Relaxed surfaces of CsTbS2 (P63/mmc)

Miller indices refer to the conventional cell with roughly a = 4.1 Å, c = 16.1 Å. A slab's termination, or an adsorbate's site, needn't be the most stable one. Unless it was free, the lattice is the bulk crystal's, which may come from another functional.

A (0001) slab (4 Cs, 8 S and 4 Tb atoms), relaxed in r2SCAN+rVV10:
16
Lattice="4.0729 0 0 0 7.0545 0 0 0 32.3953" pbc="T T F"
Cs 2.036 1.151 8.512
S 0 2.342 10.706
S 2.036 5.893 10.73
Tb 2.036 3.554 12.172
Tb 0 7.037 12.212
S 2.036 1.199 13.67
S 0 4.688 13.664
Cs 0 2.355 16.193
Cs 2.036 5.882 16.202
S 2.036 1.161 18.732
S 0 4.726 18.725
Tb 0 0.026 20.224
Tb 2.036 3.51 20.183
S 0 2.366 21.665
S 2.036 5.869 21.689
Cs 0 4.678 23.883

A (0001) slab (2 Cs, 4 S and 2 Tb atoms), relaxed in r2SCAN+rVV10 with the first 3 atoms held:
8
Lattice="4.0729 0 0 -2.0365 3.5272 0 0 0 29.8655" pbc="T T F"
Cs 2.036 1.176 13.668
S 0 2.351 16.198
Tb 0 0 17.672
S 2.036 1.176 8.43
Tb 0 0 9.723
S 0 2.351 11.312
S 2.036 1.176 19.229
Cs 0 2.351 21.564

A (10-10) slab (6 Cs, 12 S and 6 Tb atoms), relaxed in r2SCAN+rVV10 with the first 8 atoms held:
24
Lattice="4.0729 0 0 0 16.0153 0 0 0 28.1375" pbc="T T F"
S 2.036 1.474 12.893
S 2.036 6.534 12.893
Cs 2.036 12.011 12.893
Tb 0 0 14.069
Tb 0 8.008 14.069
Cs 2.036 4.004 15.244
S 2.036 9.482 15.244
S 2.036 14.541 15.244
Cs 2.036 4.004 8.025
S 0 1.474 9.372
S 0 6.533 9.372
Tb 2.036 0.168 10.632
Tb 2.036 7.84 10.632
Cs 0 4.004 11.707
S 0 9.415 11.686
S 0 14.608 11.686
Cs 0 12.011 16.431
S 0 1.408 16.452
S 0 6.6 16.452
Tb 2.036 8.176 17.506
Tb 2.036 15.847 17.506
S 0 9.482 18.765
S 0 14.541 18.765
Cs 2.036 12.011 20.113

A (10-12) slab (8 Cs, 16 S and 8 Tb atoms), relaxed in r2SCAN+rVV10:
32
Lattice="4.0729 0 0 0 17.5001 0 0 0 29.4043" pbc="T T F"
S 0 5.219 8.29
Cs 0 1.844 8.819
S 2.036 16.458 9.447
Tb 2.036 5.646 9.883
Tb 0 14.837 10.109
Cs 0 10.224 10.188
S 2.036 12.904 10.349
S 2.036 3.493 11.422
S 0 6.823 11.517
Cs 2.036 0.383 12.582
S 0 15.064 12.732
Tb 0 4.483 13.074
Tb 2.036 13.207 13.112
S 0 11.401 13.536
Cs 2.036 8.569 13.566
S 0 2.213 14.675
S 2.036 5.334 14.729
Cs 0 16.478 15.839
S 2.036 13.646 15.869
Tb 2.036 3.064 16.33
Tb 0 11.84 16.293
S 2.036 9.984 16.673
Cs 0 7.165 16.823
S 2.036 0.725 17.887
S 0 4.054 17.983
S 0 12.143 19.056
Cs 2.036 14.823 19.216
Tb 2.036 10.211 19.296
Tb 0 1.902 19.521
S 0 8.59 19.957
Cs 2.036 5.703 20.585
S 2.036 2.328 21.114

A (10-11) slab (6 Cs, 12 S and 6 Tb atoms), relaxed in r2SCAN+rVV10 with the first 9 atoms held:
24
Lattice="4.0729 0 0 2.0365 16.3991 0 0 0 27.8923" pbc="T T F"
S 4.073 13.189 12.209
Cs 2.036 10.466 12.813
Tb 4.073 6.303 13.1
Cs 2.036 2.14 13.387
S 2.036 15.816 13.991
S 2.036 7.49 14.565
Tb 4.073 14.123 14.822
S 4.073 4.358 15.079
S 2.036 12.431 15.653
S 4.073 6.005 8.407
Cs 4.073 2.849 9.429
Tb 2.036 6.86 9.805
S 2.036 0.09 10.59
S 4.073 8.229 11.282
Tb 2.036 14.981 11.477
S 2.036 5.004 11.751
Cs 4.073 9.674 16.201
Tb 2.036 5.727 16.428
Cs 4.074 1.188 16.958
S 4.073 14.98 17.538
S 4.073 6.634 18.012
Tb 2.036 13.145 18.149
S 4.073 11.622 19.093
Cs 2.036 8.823 19.796
